Relaxed structures from a DFT study of these cases:
- bis(cyclopentadienyl)ruthenium adsorbed on a full inhibitor layer of 3-hexyne (bound by hexyne → C6H9* + ½ H2; 2.8 per nm²) on bare TiN(100)
- the reaction RuCp2 → C10H9Ru* + H* (by C-H scission, on the surface's metal atoms; RuCp2 = bis(cyclopentadienyl)ruthenium) at a full inhibitor layer of 3-hexyne (bound by hexyne → C6H9* + ½ H2; 2.8 per nm²) on bare TiN(100)
- the reaction RuCp2 → C10H9Ru* + H* (by C-H scission, with the H going to the surface's N; RuCp2 = bis(cyclopentadienyl)ruthenium) at a full inhibitor layer of 3-hexyne (bound by hexyne → C6H9* + ½ H2; 2.8 per nm²) on bare TiN(100)
- bis(cyclopentadienyl)ruthenium adsorbed on a full inhibitor layer of 3-hexyne (bound by hexyne → C6H9* + ½ H2; 2.8 per nm²), less one molecule per cell, on bare TiN(100)
- the reaction RuCp2 → C10H9Ru* + H* (by C-H scission, with the H going to the surface's N; RuCp2 = bis(cyclopentadienyl)ruthenium) at a full inhibitor layer of 3-hexyne (bound by hexyne → C6H9* + ½ H2; 2.8 per nm²), less one molecule per cell, on bare TiN(100)
- the reaction RuCp2 → C10H9Ru* + H* (by C-H scission, on the surface's metal atoms; RuCp2 = bis(cyclopentadienyl)ruthenium) at a full inhibitor layer of 3-hexyne (bound by hexyne → C6H9* + ½ H2; 2.8 per nm²), less one molecule per cell, on bare TiN(100)

They can include metastable forms and reference structures, such as a clean host or a free molecule. Learned potentials proposed many of the starting structures, and made any amorphous part.

A slab (C40H55N80RuTi80), relaxed in r2SCAN+rVV10 with the first 80 atoms held:
256
Lattice="13.3585 0 0 0 13.3585 0 0 0 27.5" pbc="T T F"
N 0 0 6
N 6.679 0 6
Ti 4.676 0.668 6
Ti 11.355 0.668 6
N 2.672 1.336 6
N 9.351 1.336 6
Ti 0.668 2.004 6
Ti 7.347 2.004 6
N 5.343 2.672 6
N 12.023 2.672 6
Ti 3.34 3.34 6
Ti 10.019 3.34 6
N 1.336 4.008 6
N 8.015 4.008 6
Ti 6.011 4.676 6
Ti 12.691 4.676 6
N 4.008 5.343 6
N 10.687 5.343 6
Ti 2.004 6.011 6
Ti 8.683 6.011 6
N 0 6.679 6
N 6.679 6.679 6
Ti 4.676 7.347 6
Ti 11.355 7.347 6
N 2.672 8.015 6
N 9.351 8.015 6
Ti 0.668 8.683 6
Ti 7.347 8.683 6
N 5.343 9.351 6
N 12.023 9.351 6
Ti 3.34 10.019 6
Ti 10.019 10.019 6
N 1.336 10.687 6
N 8.015 10.687 6
Ti 6.011 11.355 6
Ti 12.691 11.355 6
N 4.008 12.023 6
N 10.687 12.023 6
Ti 2.004 12.691 6
Ti 8.683 12.691 6
Ti 0 0 8.112
Ti 6.679 0 8.112
N 4.676 0.668 8.112
N 11.355 0.668 8.112
Ti 2.672 1.336 8.112
Ti 9.351 1.336 8.112
N 0.668 2.004 8.112
N 7.347 2.004 8.112
Ti 5.343 2.672 8.112
Ti 12.023 2.672 8.112
N 3.34 3.34 8.112
N 10.019 3.34 8.112
Ti 1.336 4.008 8.112
Ti 8.015 4.008 8.112
N 6.011 4.676 8.112
N 12.691 4.676 8.112
Ti 4.008 5.343 8.112
Ti 10.687 5.343 8.112
N 2.004 6.011 8.112
N 8.683 6.011 8.112
Ti 0 6.679 8.112
Ti 6.679 6.679 8.112
N 4.676 7.347 8.112
N 11.355 7.347 8.112
Ti 2.672 8.015 8.112
Ti 9.351 8.015 8.112
N 0.668 8.683 8.112
N 7.347 8.683 8.112
Ti 5.343 9.351 8.112
Ti 12.023 9.351 8.112
N 3.34 10.019 8.112
N 10.019 10.019 8.112
Ti 1.336 10.687 8.112
Ti 8.015 10.687 8.112
N 6.011 11.355 8.112
N 12.691 11.355 8.112
Ti 4.008 12.023 8.112
Ti 10.687 12.023 8.112
N 2.004 12.691 8.112
N 8.683 12.691 8.112
Ti 4.695 0.659 10.213
N 2.668 1.331 10.233
Ti 0.638 2.002 10.226
Ti 7.37 1.973 10.221
N 5.35 2.673 10.235
Ti 10.049 3.324 10.242
Ti 3.343 3.359 10.215
N 1.331 4.014 10.234
N 8.018 4.007 10.237
Ti 5.986 4.705 10.218
Ti 12.664 4.678 10.202
N 10.682 5.345 10.245
N 4.003 5.351 10.245
Ti 2.036 6.027 10.239
Ti 8.695 6.017 10.24
N 0.006 6.687 10.236
Ti 11.353 7.358 10.23
N 9.347 8.027 10.247
Ti 0.66 8.725 10.222
Ti 7.322 8.679 10.24
N 12.015 9.349 10.226
Ti 3.355 9.997 10.232
Ti 12.666 11.342 10.24
N 4.012 12.019 10.242
Ti 1.985 12.658 10.229
Ti 11.325 0.648 10.262
N 9.353 1.336 10.271
N 12.024 2.659 10.258
N 6.682 6.679 10.252
Ti 4.679 7.351 10.252
N 2.666 8.018 10.255
N 5.344 9.355 10.254
Ti 10.029 10.049 10.253
N 1.338 10.691 10.253
N 8.022 10.681 10.255
Ti 6.039 11.36 10.252
N 10.686 12.024 10.273
Ti 8.702 12.689 10.272
N 6.688 13.353 10.257
N 13.345 13.352 10.251
Ti 2.664 1.336 12.21
Ti 5.334 2.672 12.219
Ti 1.338 4.011 12.22
Ti 8.018 4.02 12.219
Ti 13.352 6.68 12.233
Ti 4.017 12.03 12.23
N 4.655 0.679 12.342
N 0.686 1.992 12.333
N 7.326 2.042 12.276
N 10.007 3.334 12.315
N 6.022 4.651 12.298
N 12.715 4.702 12.253
N 11.352 7.331 12.347
Ti 2.646 8.014 12.346
Ti 9.357 7.995 12.255
N 0.644 8.685 12.273
N 7.344 8.653 12.287
N 3.37 10.024 12.294
N 10.03 10.017 12.338
Ti 7.99 10.679 12.347
N 6.007 11.384 12.331
Ti 13.349 13.351 12.252
Ti 6.678 0.039 12.409
N 11.357 0.671 12.387
Ti 9.337 1.356 12.43
Ti 12.062 2.694 12.36
N 3.329 3.323 12.362
Ti 3.992 5.321 12.404
Ti 10.703 5.328 12.394
N 1.995 6.002 12.352
N 8.687 6.004 12.369
Ti 6.638 6.664 12.361
N 4.659 7.371 12.352
Ti 12.039 9.346 12.422
Ti 1.367 10.698 12.417
N 12.695 11.352 12.356
N 2.006 12.705 12.361
N 8.707 12.663 12.378
Ti 5.327 9.362 12.464
Ti 10.69 11.977 12.635
H 12.046 9.193 14.145
H 8.693 8.105 14.406
H 0.77 6.256 14.53
C 10.849 4.841 14.616
C 4.131 5.271 14.643
C 1.841 10.631 14.613
C 6.569 0.305 14.657
C 7.749 0.738 14.714
H 9.811 0.694 14.663
C 8.961 1.379 14.729
C 12.779 3.061 14.713
C 11.813 3.835 14.731
H 9.848 4.417 14.651
C 5.607 9.565 14.689
C 6.821 9.978 14.745
C 8.145 10.168 14.735
H 13.213 12.092 14.71
H 7.533 4.539 14.814
C 5.231 5.886 14.8
C 6.48 6.409 14.796
H 2.993 7.556 14.834
C 2.012 8.027 14.752
H 10.088 9.217 14.762
C 1.936 9.374 14.795
H 1.448 2.506 14.889
H 13.256 7.781 14.906
H 8.558 11.153 14.911
C 10.989 12.054 14.869
H 6.577 7.477 14.988
C 9.046 8.981 14.98
H 8.566 5.956 15.071
C 0.803 7.199 15.099
H 3.305 11.99 15.135
H 1.733 12.712 15.115
H 0.314 1.233 15.242
H 10.601 6.913 15.192
H 2.139 4.838 15.282
C 7.595 5.525 15.292
C 12.337 12.372 15.277
H 4.592 0.292 15.368
C 0.486 2.303 15.378
C 2.264 11.809 15.43
H 5.371 12.078 15.362
C 3.167 4.714 15.64
C 11.015 5.99 15.597
C 5.539 13.137 15.582
H 3.327 3.629 15.68
H 12.066 6.171 15.809
C 9.121 2.327 15.913
H 8.41 3.15 15.891
H 4.529 8.185 15.879
C 4.852 9.227 15.949
H 10.13 2.726 15.956
H 8.986 8.638 16.017
H 3.929 9.804 15.978
C 10.198 12.478 16.013
H 9.126 12.407 16.11
H 0.784 6.892 16.152
H 11.447 8.246 16.308
H 7.538 5.349 16.373
C 12.357 13.057 16.538
H 10.522 5.789 16.556
H 8.946 1.78 16.845
C 0.577 2.647 16.863
Ru 11.59 11.094 16.901
C 2.19 11.673 16.946
H 0.735 3.718 16.994
C 3.318 5.314 17.035
H 3.131 6.39 17.013
H 0.471 9.215 17.048
C 11.008 13.145 16.988
H 13.224 0.061 17.067
C 11.613 8.916 17.128
C 5.911 13.316 17.052
H 6.532 8.781 17.245
C 5.643 9.417 17.238
H 6.072 1.013 17.281
H 1.405 2.114 17.338
H 5.977 10.451 17.35
H 2.767 10.819 17.304
H 1.156 11.539 17.256
H 6.835 12.779 17.277
H 13.008 2.382 17.372
H 4.335 5.163 17.404
H 2.583 12.573 17.428
C 12.883 9.437 17.516
H 2.625 4.861 17.746
H 5.124 12.934 17.706
H 10.666 0.243 17.906
H 9.558 9.266 17.97
C 10.617 9.468 17.991
H 5.035 9.158 18.108
C 12.672 10.319 18.619
C 11.273 10.338 18.911
H 0.073 10.873 19.148
H 10.797 10.913 19.691

A slab (C40H55N80RuTi80), relaxed in r2SCAN+rVV10 with the first 80 atoms held:
256
Lattice="13.3585 0 0 0 13.3585 0 0 0 27.5" pbc="T T F"
N 0 0 6
N 6.679 0 6
Ti 4.676 0.668 6
Ti 11.355 0.668 6
N 2.672 1.336 6
N 9.351 1.336 6
Ti 0.668 2.004 6
Ti 7.347 2.004 6
N 5.343 2.672 6
N 12.023 2.672 6
Ti 3.34 3.34 6
Ti 10.019 3.34 6
N 1.336 4.008 6
N 8.015 4.008 6
Ti 6.011 4.676 6
Ti 12.691 4.676 6
N 4.008 5.343 6
N 10.687 5.343 6
Ti 2.004 6.011 6
Ti 8.683 6.011 6
N 0 6.679 6
N 6.679 6.679 6
Ti 4.676 7.347 6
Ti 11.355 7.347 6
N 2.672 8.015 6
N 9.351 8.015 6
Ti 0.668 8.683 6
Ti 7.347 8.683 6
N 5.343 9.351 6
N 12.023 9.351 6
Ti 3.34 10.019 6
Ti 10.019 10.019 6
N 1.336 10.687 6
N 8.015 10.687 6
Ti 6.011 11.355 6
Ti 12.691 11.355 6
N 4.008 12.023 6
N 10.687 12.023 6
Ti 2.004 12.691 6
Ti 8.683 12.691 6
Ti 0 0 8.112
Ti 6.679 0 8.112
N 4.676 0.668 8.112
N 11.355 0.668 8.112
Ti 2.672 1.336 8.112
Ti 9.351 1.336 8.112
N 0.668 2.004 8.112
N 7.347 2.004 8.112
Ti 5.343 2.672 8.112
Ti 12.023 2.672 8.112
N 3.34 3.34 8.112
N 10.019 3.34 8.112
Ti 1.336 4.008 8.112
Ti 8.015 4.008 8.112
N 6.011 4.676 8.112
N 12.691 4.676 8.112
Ti 4.008 5.343 8.112
Ti 10.687 5.343 8.112
N 2.004 6.011 8.112
N 8.683 6.011 8.112
Ti 0 6.679 8.112
Ti 6.679 6.679 8.112
N 4.676 7.347 8.112
N 11.355 7.347 8.112
Ti 2.672 8.015 8.112
Ti 9.351 8.015 8.112
N 0.668 8.683 8.112
N 7.347 8.683 8.112
Ti 5.343 9.351 8.112
Ti 12.023 9.351 8.112
N 3.34 10.019 8.112
N 10.019 10.019 8.112
Ti 1.336 10.687 8.112
Ti 8.015 10.687 8.112
N 6.011 11.355 8.112
N 12.691 11.355 8.112
Ti 4.008 12.023 8.112
Ti 10.687 12.023 8.112
N 2.004 12.691 8.112
N 8.683 12.691 8.112
Ti 4.697 0.657 10.216
N 2.666 1.33 10.233
Ti 0.635 2.007 10.225
Ti 7.363 1.976 10.217
N 5.348 2.675 10.23
N 12.02 2.658 10.249
Ti 10.048 3.329 10.241
Ti 3.34 3.358 10.206
N 1.332 4.017 10.234
N 8.019 4.006 10.239
Ti 5.997 4.704 10.22
Ti 12.665 4.668 10.207
N 10.682 5.35 10.248
N 0.007 6.687 10.24
Ti 11.356 7.364 10.23
N 9.348 8.025 10.246
Ti 0.664 8.726 10.227
Ti 7.322 8.676 10.24
N 12.019 9.351 10.226
Ti 3.353 9.991 10.233
Ti 12.666 11.343 10.237
Ti 6.035 11.356 10.243
N 4.009 12.017 10.24
Ti 1.984 12.656 10.226
N 6.689 13.35 10.248
Ti 11.329 0.651 10.259
N 9.35 1.334 10.263
N 4.004 5.35 10.254
Ti 2.032 6.035 10.252
Ti 8.688 6.014 10.254
N 6.682 6.678 10.261
Ti 4.684 7.351 10.257
N 2.668 8.017 10.258
N 5.344 9.354 10.26
Ti 10.031 10.048 10.251
N 1.337 10.691 10.257
N 8.022 10.678 10.253
N 10.686 12.026 10.264
Ti 8.696 12.684 10.265
N 13.346 13.353 10.251
Ti 13.35 0.001 12.25
Ti 2.668 1.332 12.208
Ti 5.339 2.667 12.211
Ti 1.337 4.014 12.215
Ti 8.023 4.024 12.242
Ti 13.351 6.685 12.236
Ti 4.01 12.03 12.23
N 0.681 2.001 12.346
N 7.321 2.029 12.257
N 3.325 3.319 12.318
N 10.014 3.337 12.318
N 6.025 4.648 12.292
N 12.714 4.697 12.263
N 11.352 7.345 12.317
N 4.665 7.368 12.348
Ti 9.356 7.989 12.261
N 0.655 8.684 12.306
N 7.338 8.651 12.281
N 3.373 10.029 12.286
N 10.034 10.023 12.327
Ti 8.008 10.685 12.34
N 6.006 11.384 12.32
Ti 6.651 0.006 12.42
N 4.658 0.677 12.363
N 11.351 0.668 12.384
Ti 9.322 1.332 12.361
Ti 12.033 2.684 12.395
Ti 4.012 5.319 12.388
Ti 10.704 5.327 12.354
N 1.994 6.004 12.393
N 8.684 6.005 12.397
Ti 6.651 6.653 12.399
Ti 2.646 8.023 12.365
Ti 12.044 9.359 12.418
Ti 1.357 10.706 12.429
N 12.695 11.359 12.353
N 2.004 12.711 12.356
N 8.702 12.665 12.378
Ti 5.338 9.383 12.466
Ti 10.686 11.996 12.638
H 12.076 9.246 14.149
H 8.624 8.006 14.335
H 9.025 3.936 14.404
C 6.718 0.231 14.627
C 12.321 3.004 14.605
H 13.097 6.092 14.57
H 3.557 8.034 14.573
C 1.827 10.748 14.621
C 4.15 4.955 14.668
H 6.077 7.591 14.737
H 10.11 9.031 14.658
C 5.658 9.673 14.73
C 6.904 9.994 14.722
C 8.233 10.098 14.701
C 7.782 0.917 14.788
C 8.794 1.804 14.773
H 3.893 2.234 14.757
H 7.349 3.403 14.787
C 11.604 4.029 14.802
C 11.113 5.301 14.77
C 5.105 5.76 14.794
C 6.254 6.515 14.769
H 11.87 7.364 14.779
C 2.5 8.226 14.776
C 2.142 9.525 14.788
C 10.934 12.076 14.828
H 2.213 4.095 14.916
C 9.059 8.852 14.897
H 8.724 11.047 14.875
H 13.146 11.813 14.871
H 0.913 2.361 14.973
C 8.413 3.245 14.994
H 9.797 1.504 15.068
C 12.157 6.355 15.076
H 10.124 5.49 15.183
H 1.726 6.254 15.213
H 3.224 12.197 15.242
H 1.596 12.81 15.179
H 8.322 6.041 15.317
H 4.767 0.25 15.404
H 13.07 1.187 15.381
C 13.287 2.252 15.445
C 12.27 12.22 15.353
C 3.17 4.16 15.45
C 2.182 11.933 15.473
H 5.563 12.064 15.535
C 3.697 2.749 15.703
C 1.835 7.229 15.685
C 5.726 13.138 15.65
C 7.335 6.121 15.771
H 9.006 8.499 15.927
C 10.101 12.629 15.869
H 9.025 12.682 15.851
H 8.576 3.547 16.033
H 0.852 7.588 15.979
H 12.413 6.363 16.141
C 4.999 9.53 16.094
H 4.162 10.229 16.143
H 7.103 5.169 16.245
H 4.542 8.542 16.174
H 2.98 2.156 16.276
H 4.638 2.783 16.257
H 2.95 4.644 16.407
H 11.029 8.182 16.525
H 7.4 6.869 16.566
H 2.43 7.085 16.595
C 12.256 12.94 16.597
C 13.344 2.71 16.896
Ru 11.252 11.104 16.933
C 10.892 13.214 16.908
H 0.241 3.771 16.955
C 2.038 11.696 16.974
C 6.109 0.112 17.089
H 6.244 1.188 17.216
H 1.016 11.402 17.21
H 13.109 13.227 17.193
C 11.153 8.927 17.288
H 6.711 8.971 17.295
C 5.928 9.732 17.285
H 6.42 10.706 17.257
H 2.7 10.898 17.316
H 12.376 2.57 17.381
H 0.02 9.146 17.377
H 7.051 12.988 17.359
H 0.733 2.147 17.463
H 2.281 12.602 17.538
C 12.405 9.431 17.745
H 10.524 0.382 17.778
H 5.341 13.133 17.79
H 9.049 9.409 17.918
C 10.111 9.572 18.022
H 5.372 9.655 18.223
C 12.139 10.39 18.77
C 10.722 10.474 18.942
H 12.877 10.958 19.317
H 10.205 11.117 19.639

A slab (C30H45N80Ti80), relaxed in r2SCAN+rVV10 with the first 80 atoms held:
235
Lattice="13.3585 0 0 0 13.3585 0 0 0 25" pbc="T T F"
N 0 0 6
N 6.679 0 6
Ti 4.676 0.668 6
Ti 11.355 0.668 6
N 2.672 1.336 6
N 9.351 1.336 6
Ti 0.668 2.004 6
Ti 7.347 2.004 6
N 5.343 2.672 6
N 12.023 2.672 6
Ti 3.34 3.34 6
Ti 10.019 3.34 6
N 1.336 4.008 6
N 8.015 4.008 6
Ti 6.011 4.676 6
Ti 12.691 4.676 6
N 4.008 5.343 6
N 10.687 5.343 6
Ti 2.004 6.011 6
Ti 8.683 6.011 6
N 0 6.679 6
N 6.679 6.679 6
Ti 4.676 7.347 6
Ti 11.355 7.347 6
N 2.672 8.015 6
N 9.351 8.015 6
Ti 0.668 8.683 6
Ti 7.347 8.683 6
N 5.343 9.351 6
N 12.023 9.351 6
Ti 3.34 10.019 6
Ti 10.019 10.019 6
N 1.336 10.687 6
N 8.015 10.687 6
Ti 6.011 11.355 6
Ti 12.691 11.355 6
N 4.008 12.023 6
N 10.687 12.023 6
Ti 2.004 12.691 6
Ti 8.683 12.691 6
Ti 0 0 8.112
Ti 6.679 0 8.112
N 4.676 0.668 8.112
N 11.355 0.668 8.112
Ti 2.672 1.336 8.112
Ti 9.351 1.336 8.112
N 0.668 2.004 8.112
N 7.347 2.004 8.112
Ti 5.343 2.672 8.112
Ti 12.023 2.672 8.112
N 3.34 3.34 8.112
N 10.019 3.34 8.112
Ti 1.336 4.008 8.112
Ti 8.015 4.008 8.112
N 6.011 4.676 8.112
N 12.691 4.676 8.112
Ti 4.008 5.343 8.112
Ti 10.687 5.343 8.112
N 2.004 6.011 8.112
N 8.683 6.011 8.112
Ti 0 6.679 8.112
Ti 6.679 6.679 8.112
N 4.676 7.347 8.112
N 11.355 7.347 8.112
Ti 2.672 8.015 8.112
Ti 9.351 8.015 8.112
N 0.668 8.683 8.112
N 7.347 8.683 8.112
Ti 5.343 9.351 8.112
Ti 12.023 9.351 8.112
N 3.34 10.019 8.112
N 10.019 10.019 8.112
Ti 1.336 10.687 8.112
Ti 8.015 10.687 8.112
N 6.011 11.355 8.112
N 12.691 11.355 8.112
Ti 4.008 12.023 8.112
Ti 10.687 12.023 8.112
N 2.004 12.691 8.112
N 8.683 12.691 8.112
N 13.351 0.002 10.24
Ti 4.701 0.657 10.217
Ti 11.333 0.691 10.244
N 2.674 1.333 10.234
Ti 0.648 2.005 10.216
Ti 7.369 1.983 10.223
N 5.351 2.675 10.235
Ti 10.047 3.342 10.241
Ti 3.347 3.36 10.215
N 1.334 4.015 10.237
N 8.016 4.009 10.24
Ti 5.99 4.709 10.219
Ti 12.664 4.667 10.217
N 4.004 5.352 10.248
Ti 2.033 6.026 10.243
Ti 8.691 6.016 10.246
N 0.007 6.681 10.238
Ti 11.352 7.323 10.236
N 9.345 8.015 10.249
Ti 0.688 8.711 10.213
Ti 7.317 8.674 10.247
N 12.016 9.348 10.238
Ti 3.347 10 10.25
Ti 9.99 10.023 10.231
N 1.346 10.688 10.244
Ti 6.034 11.347 10.245
Ti 12.713 11.352 10.225
N 4.013 12.017 10.247
N 10.684 12.026 10.245
Ti 1.995 12.662 10.22
Ti 8.657 12.696 10.234
N 6.677 13.356 10.244
N 9.352 1.336 10.255
N 12.026 2.668 10.252
N 10.682 5.341 10.258
N 6.68 6.68 10.262
Ti 4.679 7.355 10.261
N 2.673 8.016 10.26
N 5.34 9.354 10.263
N 8.014 10.679 10.251
Ti 0.002 -0.001 12.23
Ti 2.674 1.337 12.209
Ti 5.345 2.671 12.219
Ti 1.339 4.005 12.219
Ti 8.02 4.02 12.221
Ti 13.351 6.68 12.236
Ti 9.357 8 12.247
Ti 12.022 9.356 12.22
Ti 4.006 12.023 12.239
Ti 10.688 12.029 12.23
N 0.691 1.996 12.33
N 7.339 2.036 12.303
N 9.998 3.323 12.33
N 6.024 4.65 12.301
N 12.715 4.694 12.295
Ti 2.648 8.03 12.35
N 0.632 8.682 12.275
N 7.358 8.658 12.328
N 3.359 10.029 12.333
N 10.031 10.015 12.347
Ti 8.014 10.677 12.345
N 6.006 11.384 12.32
N 8.692 12.674 12.33
Ti 6.669 0.01 12.394
N 4.661 0.677 12.351
N 11.362 0.662 12.383
Ti 9.326 1.328 12.372
Ti 12.041 2.677 12.364
N 3.332 3.32 12.354
Ti 3.996 5.322 12.392
Ti 10.71 5.32 12.415
N 1.996 6.002 12.351
N 8.685 6.002 12.378
Ti 6.637 6.663 12.385
N 4.661 7.372 12.367
N 11.359 7.351 12.397
Ti 1.33 10.705 12.41
N 12.681 11.359 12.375
N 2.006 12.705 12.371
Ti 5.346 9.369 12.473
H 0.8 6.19 14.516
C 6.651 0.252 14.64
C 4.107 5.175 14.642
C 1.481 10.55 14.633
C 12.52 2.85 14.711
C 10.782 4.824 14.721
C 5.672 9.638 14.696
C 7.812 0.724 14.831
C 9.105 1.152 14.821
C 11.659 3.745 14.8
H 9.748 4.482 14.757
C 5.181 5.82 14.831
C 6.418 6.388 14.825
C 1.999 7.997 14.797
C 1.815 9.331 14.812
C 6.875 10.075 14.791
C 8.168 10.429 14.833
H 13.232 7.683 14.865
H 8.988 8.431 14.871
H 10.217 9.715 14.943
H 10.129 12.599 14.927
H 13.196 0.873 15.044
H 9.271 2.218 14.989
H 7.547 4.544 14.965
H 6.474 7.459 15.023
H 2.979 7.565 14.985
H 8.391 11.486 14.967
H 4.609 0.499 15.116
H 11.171 0.647 15.135
H 1.085 2.08 15.066
H 2.09 4.663 15.111
H 8.515 6.024 15.119
C 0.794 7.133 15.08
H 12.423 11.673 15.174
H 1.419 12.6 15.221
H 10.75 6.939 15.286
C 9.215 9.429 15.27
C 10.19 0.243 15.367
C 0.053 1.893 15.39
H 3.27 3.428 15.442
C 7.563 5.565 15.372
H 5.227 12.248 15.392
C 3.099 4.511 15.514
C 5.477 13.31 15.509
C 1.179 11.618 15.643
C 11.047 5.97 15.695
H 12.105 6.028 15.938
H 4.5 8.345 15.905
C 4.836 9.385 15.926
H 3.92 9.98 15.858
H 0.742 6.839 16.134
C 13.065 11.578 16.054
H 9.235 9.32 16.36
H 10.119 0.111 16.453
H 7.516 5.463 16.463
H 12.831 10.625 16.533
H 1.81 11.494 16.531
H 10.506 5.826 16.637
H 12.817 12.384 16.748
C 13.322 1.95 16.912
C 5.686 0.287 16.982
C 3.148 4.949 16.975
H 5.898 1.351 17.106
H 2.974 6.023 17.061
H 12.317 1.691 17.248
C 5.552 9.649 17.245
H 0.185 2.959 17.265
H 6.424 8.998 17.348
H 5.903 10.681 17.303
H 0.675 1.259 17.369
H 4.131 4.738 17.401
H 6.535 13.089 17.383
H 4.802 0.039 17.574
H 2.395 4.428 17.57
H 4.89 9.465 18.095
